Relaxed point defects in InAl4Sb5 (Imm2)

Each is one defect in a periodic cell, named by the atoms that it adds and removes. Nearby atoms may have rearranged, and its site needn't be the most stable one. Unless it was free, the lattice is the bulk crystal's, which may come from another functional.

One interstitial Co atom (Al20CoIn5Sb25, charge +3, atomic moments summing to 1.9 μB), loosely relaxed in r2SCAN+rVV10:
51
Lattice="-8.803 0 6.2303 2.2007 11.0107 3.1152 -4.4015 0 -12.4606" pbc="T T T"
Sb -4.385 2.327 -10.866
Al -6.549 2.292 -9.332
Sb -6.595 0.014 -7.944
Sb -6.581 4.439 -7.761
Sb -2.212 8.684 -7.744
In -13.18 0.011 -6.21
In -8.785 0.01 -6.248
In -4.422 0.014 -6.228
Al -8.768 4.474 -6.25
Al -4.404 4.49 -6.239
Al -4.392 8.772 -6.232
Sb -8.825 6.615 -4.662
Sb -8.812 2.326 -4.646
Sb -4.402 2.336 -4.635
Sb -4.387 6.615 -4.633
Al -6.622 2.326 -3.177
Al -6.624 6.654 -3.193
Al -10.998 2.271 -3.142
Al -2.232 2.282 -3.123
Al -11.006 6.578 -3.128
Al -2.204 6.584 -3.107
Sb -6.524 0.05 -1.65
Sb -2.142 0.007 -1.724
Sb -11.013 4.399 -1.535
Sb -2.143 4.422 -1.534
Sb -6.505 4.497 -1.503
Sb -6.629 8.712 -1.501
Sb -2.195 8.725 -1.499
Co -7.575 2.266 -0.706
In -4.287 0.043 0.044
Al -8.83 4.48 -0.045
Al -4.295 4.499 0.034
Al 0.042 4.464 -0.004
Al -8.829 8.734 -0.018
Al -4.424 8.773 -0.037
Al 0.005 8.764 -0.009
Sb -8.841 11.008 1.383
Sb -4.343 2.357 1.625
Sb -8.792 6.588 1.606
Sb 0.02 6.61 1.581
Sb -4.362 6.66 1.606
Sb -8.733 2.31 1.656
Al -6.572 6.557 3.09
Al -2.16 6.602 3.11
In -6.689 10.931 3.107
Al -6.507 2.283 3.153
Sb -6.596 0.001 4.533
Sb -6.568 4.43 4.716
Sb -6.586 8.666 4.729
Sb -2.174 8.711 4.721
Al -4.373 8.789 6.206

One interstitial Co atom (Al20CoIn5Sb25, charge +1, atomic moments summing to 1.9 μB), loosely relaxed in r2SCAN+rVV10:
51
Lattice="-8.803 0 6.2303 2.2007 11.0107 3.1152 -4.4015 0 -12.4606" pbc="T T T"
Sb -4.4 2.313 -10.863
Al -6.606 2.226 -9.354
Sb -6.605 4.376 -7.776
Sb -2.256 8.762 -7.802
Al -8.807 4.45 -6.26
Al -4.443 4.416 -6.211
Al -4.441 8.735 -6.222
Sb -4.397 10.986 -4.827
Sb -8.761 2.313 -4.671
Sb -8.793 6.591 -4.653
Sb -4.393 6.58 -4.656
Sb -4.391 2.276 -4.643
Al -10.957 2.159 -3.208
Al -6.583 2.227 -3.129
Al -2.187 2.238 -3.137
Al -10.971 6.528 -3.112
Al -6.592 6.54 -3.134
Al -2.231 6.531 -3.083
In -6.603 10.998 -3.127
In -2.19 10.973 -3.127
Sb -11.059 4.288 -1.554
Sb -6.578 4.385 -1.556
Sb -2.185 4.366 -1.531
Sb -6.585 8.667 -1.542
Sb -2.184 8.668 -1.514
Co -10.126 6.534 -0.601
Al -8.785 8.706 -0.055
Al -8.766 4.438 -0.034
Al -4.383 4.422 -0.017
Al 0.019 4.443 -0.01
Al -4.389 8.749 -0.019
Al 0.022 8.712 -0.01
Sb -8.809 10.958 1.373
Sb -4.398 10.99 1.392
Sb -0.002 10.979 1.375
Sb -4.348 6.586 1.54
Sb -8.809 2.302 1.563
Sb -4.389 2.298 1.578
Sb 0.024 6.578 1.591
Sb -8.783 6.598 1.66
Al -6.6 2.249 3.065
Al -6.493 6.54 3.108
Al -2.176 6.535 3.109
In -6.611 11 3.082
In -2.196 10.998 3.102
Sb -6.601 4.379 4.672
Sb -6.604 8.681 4.68
Sb -2.202 8.669 4.691
In -8.761 0.092 6.121
Al -4.408 8.724 6.191
Sb -4.36 10.991 7.571

One interstitial Co atom (Al20CoIn5Sb25, charge -1, atomic moments summing to 1.6 μB), loosely relaxed in r2SCAN+rVV10:
51
Lattice="-8.803 0 6.2303 2.2007 11.0107 3.1152 -4.4015 0 -12.4606" pbc="T T T"
Sb -4.411 2.312 -10.846
Al -6.606 2.21 -9.323
Sb -6.611 4.361 -7.726
Sb -2.221 8.75 -7.716
In -8.788 0.036 -6.251
Al -8.82 4.378 -6.202
Al -4.435 4.394 -6.164
Al -4.429 8.675 -6.19
Sb -4.362 10.958 -4.811
Sb -8.783 6.6 -4.71
Sb -4.377 2.245 -4.589
Sb -8.79 2.287 -4.571
Sb -4.438 6.559 -4.579
Al -2.084 2.232 -3.162
Al -6.57 2.136 -3.082
Al -11.026 2.182 -3.094
Al -2.227 6.483 -3.057
In -2.142 10.961 -3.11
Al -6.67 6.384 -3.021
Al -10.908 6.458 -2.973
Co -8.756 7.556 -2.222
Sb -6.552 4.232 -1.455
Sb -11.051 4.272 -1.457
Sb -2.188 4.329 -1.478
Sb -2.208 8.636 -1.491
Sb -6.589 8.723 -1.531
Al -8.786 5.628 -0.858
In -0.05 0.025 -0.019
Al 0.015 4.473 0.045
Al -4.397 8.673 0.046
Al 0.003 8.7 0.024
In -8.844 0.101 0.128
Al -4.367 4.347 0.056
Al -8.84 8.586 0.088
Sb -8.75 10.924 1.39
Sb -0.023 10.99 1.364
Sb -8.802 2.545 1.464
Sb -4.463 10.916 1.461
Sb -4.387 6.518 1.615
Sb -4.427 2.235 1.663
Sb -8.797 6.487 1.705
Sb 0.079 6.604 1.661
Al -6.726 2.218 3.079
Al -2.167 6.517 3.135
In -2.202 10.985 3.103
Al -6.571 6.522 3.176
Sb -6.603 4.346 4.731
Sb -6.612 8.692 4.716
Sb -2.193 8.662 4.713
Al -4.41 8.777 6.206
Sb -4.416 11 7.651

One interstitial Co atom (Al20CoIn5Sb25, charge -3), loosely relaxed in r2SCAN+rVV10:
51
Lattice="-8.803 0 6.2303 2.2007 11.0107 3.1152 -4.4015 0 -12.4606" pbc="T T T"
Sb -4.401 2.349 -10.878
Al -6.574 2.218 -9.326
Sb -2.205 8.743 -7.78
Sb -6.64 4.378 -7.734
In -8.755 0.083 -6.226
Al -4.462 4.404 -6.172
Al -4.356 8.664 -6.214
Al -8.808 4.482 -6.138
Sb -4.357 10.962 -4.829
Sb -8.798 6.708 -4.712
Sb -4.397 2.248 -4.6
Sb -8.785 2.344 -4.551
Sb -4.502 6.556 -4.561
Al -2.097 2.257 -3.187
Al -11.043 2.136 -3.094
Al -6.566 2.128 -3.056
Al -2.255 6.491 -3.069
In -2.133 10.954 -3.124
Al -10.814 6.411 -2.901
Al -6.766 6.438 -2.921
Co -8.8 7.423 -2.147
Sb -2.238 0.002 -1.802
Sb -6.589 8.773 -1.574
Sb -2.186 4.339 -1.475
Sb -2.208 8.633 -1.476
Sb -11.08 4.19 -1.433
Sb -6.518 4.213 -1.436
Al -8.798 5.582 -0.846
In -0.101 0.025 -0.014
Al 0.029 4.521 0.038
Al -8.79 8.462 -0.021
Al -4.455 8.674 -0.006
Al 0.015 8.688 0.026
In -8.906 0.105 0.066
Al -4.356 4.328 0.077
Sb -8.788 10.826 1.315
Sb -8.784 2.523 1.467
Sb -4.469 10.894 1.462
Sb -4.387 6.531 1.605
Sb -4.412 2.221 1.687
Sb -8.794 6.459 1.742
Sb 0.132 6.612 1.699
Al -6.722 2.203 3.113
Al -2.156 6.54 3.122
In -2.193 10.992 3.086
Al -6.567 6.521 3.192
Sb -6.61 8.722 4.696
Sb -2.154 8.685 4.709
Sb -6.57 4.353 4.752
Al -4.397 8.815 6.173
Sb -4.415 11.003 7.691

One interstitial Co atom (Al20CoIn5Sb25, charge -2, atomic moments summing to 0.8 μB), loosely relaxed in r2SCAN+rVV10:
51
Lattice="-8.803 0 6.2303 2.2007 11.0107 3.1152 -4.4015 0 -12.4606" pbc="T T T"
Sb -4.407 2.314 -10.859
Al -6.594 2.208 -9.323
Sb -6.613 4.359 -7.725
Sb -2.237 8.731 -7.743
In -8.785 0.022 -6.227
Al -8.808 4.405 -6.177
Al -4.435 4.398 -6.164
Al -4.398 8.671 -6.187
Sb -4.369 10.958 -4.808
Sb -8.798 6.617 -4.705
Sb -4.384 2.248 -4.586
Sb -8.79 2.293 -4.567
Sb -4.471 6.555 -4.571
Al -2.089 2.236 -3.165
Al -6.571 2.149 -3.067
Al -11.031 2.167 -3.088
Al -2.234 6.494 -3.075
In -2.142 10.962 -3.113
Al -10.883 6.453 -2.956
Al -6.705 6.457 -2.975
Co -8.796 7.53 -2.218
Sb -11.062 4.246 -1.455
Sb -6.548 4.252 -1.456
Sb -2.189 4.337 -1.483
Sb -2.199 8.636 -1.485
Sb -6.544 8.724 -1.513
Al -8.804 5.64 -0.878
In -0.062 0.007 -0.014
Al 0.016 4.483 0.042
Al -8.798 8.557 -0.002
Al -4.393 8.681 0.049
Al 0.013 8.695 0.024
In -8.875 0.101 0.096
Al -4.371 4.35 0.054
Sb -8.777 10.882 1.354
Sb -0.028 10.995 1.356
Sb -8.798 2.533 1.466
Sb -4.456 10.921 1.472
Sb -4.384 6.523 1.62
Sb -4.422 2.24 1.672
Sb -8.796 6.498 1.697
Sb 0.096 6.601 1.669
Al -6.725 2.208 3.092
Al -2.158 6.52 3.136
In -2.198 10.988 3.112
Al -6.581 6.516 3.175
Sb -6.59 4.343 4.741
Sb -6.609 8.7 4.705
Sb -2.179 8.664 4.722
Al -4.409 8.769 6.201
Sb -4.414 10.989 7.663

One interstitial Co atom (Al20CoIn5Sb25, atomic moments summing to 2.1 μB), loosely relaxed in r2SCAN+rVV10:
51
Lattice="-8.803 0 6.2303 2.2007 11.0107 3.1152 -4.4015 0 -12.4606" pbc="T T T"
Sb -4.401 2.332 -10.873
Al -6.598 2.235 -9.356
Sb -6.625 4.391 -7.784
Sb -2.267 8.796 -7.811
In -8.798 0 -6.222
Al -8.815 4.448 -6.247
Al -4.456 4.421 -6.234
Al -4.428 8.748 -6.235
Sb -4.403 10.996 -4.827
Sb -4.404 2.286 -4.656
Sb -8.788 6.595 -4.662
Sb -4.4 6.584 -4.663
Sb -8.783 2.315 -4.642
Al -10.995 2.172 -3.172
Al -6.585 2.217 -3.128
Al -2.215 2.252 -3.144
Al -6.607 6.542 -3.118
Al -2.224 6.525 -3.098
Al -10.94 6.578 -3.084
In -2.19 10.977 -3.132
Sb -6.561 4.369 -1.557
Sb -11.044 4.289 -1.514
Sb -2.19 4.372 -1.527
Sb -6.565 8.679 -1.543
Sb -2.182 8.661 -1.522
Co -9.852 6.509 -0.794
In -0.032 0.098 -0.112
Al -8.809 8.697 -0.118
Al -8.738 4.38 -0.023
Al -4.386 4.42 -0.009
Al 0.013 4.463 -0.008
Al -4.384 8.749 -0.02
Al 0.013 8.703 -0.013
Sb -0.048 10.989 1.334
Sb -8.799 10.927 1.367
Sb -4.412 10.986 1.4
Sb -4.377 6.589 1.55
Sb -8.797 2.276 1.605
Sb -4.39 2.293 1.587
Sb -8.791 6.548 1.631
Sb 0.037 6.582 1.609
Al -6.588 2.234 3.102
Al -6.533 6.547 3.125
Al -2.194 6.543 3.096
In -6.623 10.987 3.106
In -2.206 10.991 3.107
Sb -6.602 4.377 4.687
Sb -6.593 8.677 4.709
Sb -2.199 8.665 4.698
Al -4.395 8.738 6.205
Sb -4.375 10.991 7.615

One interstitial Co atom (Al20CoIn5Sb25, charge +2, atomic moments summing to 2.4 μB), loosely relaxed in r2SCAN+rVV10:
51
Lattice="-8.803 0 6.2303 2.2007 11.0107 3.1152 -4.4015 0 -12.4606" pbc="T T T"
Sb -4.395 2.305 -10.853
Al -6.607 2.226 -9.356
Sb -6.605 4.372 -7.778
Sb -2.269 8.73 -7.772
Al -8.808 4.443 -6.273
Al -4.459 4.415 -6.204
Al -4.468 8.733 -6.218
Sb -4.397 10.987 -4.831
Sb -8.763 2.31 -4.677
Sb -8.782 6.589 -4.676
Sb -4.395 6.579 -4.652
Sb -4.384 2.275 -4.63
Al -10.948 2.183 -3.208
Al -10.968 6.533 -3.175
Al -6.587 2.229 -3.137
Al -2.194 2.237 -3.115
Al -6.598 6.541 -3.136
Al -2.243 6.529 -3.075
In -6.602 10.998 -3.137
In -2.218 10.975 -3.107
Sb -6.565 4.383 -1.56
Sb -11.065 4.32 -1.532
Sb -2.181 4.364 -1.517
Sb -6.576 8.67 -1.548
Sb -2.187 8.667 -1.506
Co -9.974 6.543 -0.714
Al -8.739 4.399 -0.032
Al -4.382 4.424 -0.01
Al 0.023 4.436 -0.009
Al -4.391 8.743 -0.012
Al 0.018 8.722 -0.01
Al -8.757 8.764 -0.047
Sb -8.824 10.983 1.406
Sb -4.396 10.994 1.385
Sb -0.004 10.97 1.4
Sb -4.358 6.584 1.548
Sb -8.813 2.288 1.589
Sb -4.386 2.296 1.579
Sb -8.818 6.59 1.643
Sb 0.01 6.575 1.596
Al -6.586 2.256 3.071
Al -6.514 6.543 3.093
Al -2.192 6.533 3.116
In -6.594 10.994 3.082
In -2.209 10.997 3.108
Sb -6.609 4.384 4.671
Sb -6.619 8.675 4.679
Sb -2.214 8.669 4.688
In -8.755 0.08 6.133
Al -4.416 8.73 6.176
Sb -4.366 10.986 7.573
